Relaxed surfaces of TaAlCo2 (P4/mmm)

Miller indices refer to the conventional cell with roughly a = 4.2 Å, c = 3.0 Å. A slab's termination, or an adsorbate's site, needn't be the most stable one. Unless it was free, the lattice is the bulk crystal's, which may come from another functional.

A (100) slab (3 Al, 6 Co and 3 Ta atoms, net moment 5.2 μB), relaxed in r2SCAN with the first 4 atoms held:
12
Lattice="2.9732 0 0 0 4.2023 0 0 0 25.4057" pbc="T T F"
Ta 0 0 11.652
Co 1.487 2.101 11.652
Co 1.487 0 13.753
Al 0 2.101 13.753
Ta 0 0 7.413
Co 1.487 2.101 7.624
Co 1.487 0 9.507
Al 0 2.101 9.57
Co 1.487 2.101 15.833
Ta 0 0 15.882
Co 1.487 0 17.869
Al 0 2.101 17.906

A (111) slab (5 Al, 10 Co and 5 Ta atoms, net moment 7.6 μB), relaxed in r2SCAN:
20
Lattice="5.1477 0 0 1.7173 4.8529 0 0 0 23.3071" pbc="T T F"
Ta 0.015 0.01 7.417
Al 3.41 2.411 7.456
Co 2.573 0.005 7.617
Co 0.863 2.424 7.617
Co 4.311 1.183 9.546
Ta 5.148 3.639 9.531
Co 2.553 3.67 9.546
Al 1.719 1.215 9.582
Ta 3.43 2.425 11.654
Co 6.004 2.425 11.654
Co 4.289 4.851 11.654
Al 6.863 4.851 11.654
Al 5.142 3.635 13.725
Ta 1.713 1.211 13.776
Co 4.308 1.18 13.761
Co 2.55 3.667 13.761
Co 5.998 2.426 15.69
Co 4.288 4.845 15.69
Al 3.45 2.439 15.851
Ta 6.846 4.84 15.89

A (101) slab (10 Al, 20 Co and 10 Ta atoms, net moment 13.9 μB), relaxed in r2SCAN:
40
Lattice="5.1477 0 0 0 8.4046 0 0 0 27.0357" pbc="T T F"
Ta 5.05 0 7.573
Co 2.497 0 7.763
Al 3.449 2.119 8.711
Al 3.449 6.285 8.711
Co 0.845 1.952 8.825
Co 0.845 6.452 8.825
Ta 1.684 4.202 9.71
Ta 1.711 0 9.941
Co 4.315 0 9.932
Co 4.277 4.202 9.899
Al 0 2.112 11.121
Co 2.576 2.127 11.125
Al 0 6.292 11.121
Co 2.576 6.278 11.125
Co 0.88 4.202 12.236
Ta 3.417 0 12.348
Ta 3.424 4.202 12.25
Co 0.845 0 12.366
Al 1.719 2.101 13.518
Co 4.293 2.101 13.518
Al 1.719 6.303 13.518
Co 4.293 6.303 13.518
Ta 0.022 4.202 14.687
Co 2.593 4.202 14.67
Ta 0.015 0 14.786
Co 2.559 0 14.799
Co 0.863 2.076 15.911
Al 3.439 2.09 15.915
Co 0.863 6.329 15.911
Al 3.439 6.314 15.915
Co 4.31 0 17.137
Ta 1.728 4.202 17.095
Co 4.272 4.202 17.103
Ta 1.755 0 17.326
Co 2.594 2.25 18.211
Co 2.594 6.154 18.211
Al 5.137 2.083 18.325
Al 5.137 6.322 18.325
Co 0.942 4.202 19.272
Ta 3.536 4.202 19.463

A (211) slab (14 Al, 28 Co and 14 Ta atoms, net moment 17.7 μB), relaxed in r2SCAN:
56
Lattice="5.1477 0 0 -1.7214 12.8411 0 0 0 26.0201" pbc="T T F"
Ta 3.395 12.703 7.581
Co 0.939 12.671 7.713
Al 1.739 10.449 8.253
Al -0.044 4.126 8.413
Co 2.506 4.086 8.467
Co -0.822 10.568 8.455
Ta 3.383 1.82 8.897
Co 0.789 1.758 9.046
Ta 0.047 8.206 8.98
Co 2.573 8.319 9.194
Al 3.39 5.997 9.791
Co 0.833 6.008 9.89
Al 0.001 12.382 9.922
Co 2.578 12.394 9.862
Ta 1.727 3.655 10.602
Co 0.854 10.044 10.64
Ta 3.45 10.063 10.624
Co 4.284 3.665 10.673
Al -0.016 1.386 11.413
Co 2.587 1.365 11.397
Co -0.816 7.78 11.366
Al 1.725 7.789 11.425
Ta 0.006 5.496 12.201
Co 2.578 5.503 12.224
Co -0.877 11.938 12.244
Ta 1.702 11.918 12.242
Co 0.855 3.212 13.01
Al 3.428 3.212 13.01
Al -0.006 9.633 13.01
Co 2.568 9.633 13.01
Ta 1.703 0.929 13.819
Co 4.279 0.922 13.796
Co 0.865 7.328 13.776
Ta 3.433 7.348 13.778
Al 1.726 5.039 14.607
Co 4.27 5.06 14.623
Al 3.411 11.477 14.595
Co 0.804 11.486 14.654
Co 2.573 2.76 15.347
Ta -0.018 2.77 15.418
Co -0.866 9.222 15.381
Ta 1.685 9.203 15.396
Co 0.876 0.417 16.13
Al -0.013 6.884 16.098
Al 3.467 0.428 16.229
Co 2.558 6.872 16.158
Co 2.562 10.947 16.826
Co 0.92 4.667 16.974
Ta -0.059 11.06 17.041
Ta 3.473 4.605 17.124
Al 1.753 2.299 17.607
Co 4.351 2.338 17.553
Co 0.81 8.698 17.565
Al 3.396 8.817 17.767
Co 4.196 6.595 18.307
Ta 1.74 6.563 18.439
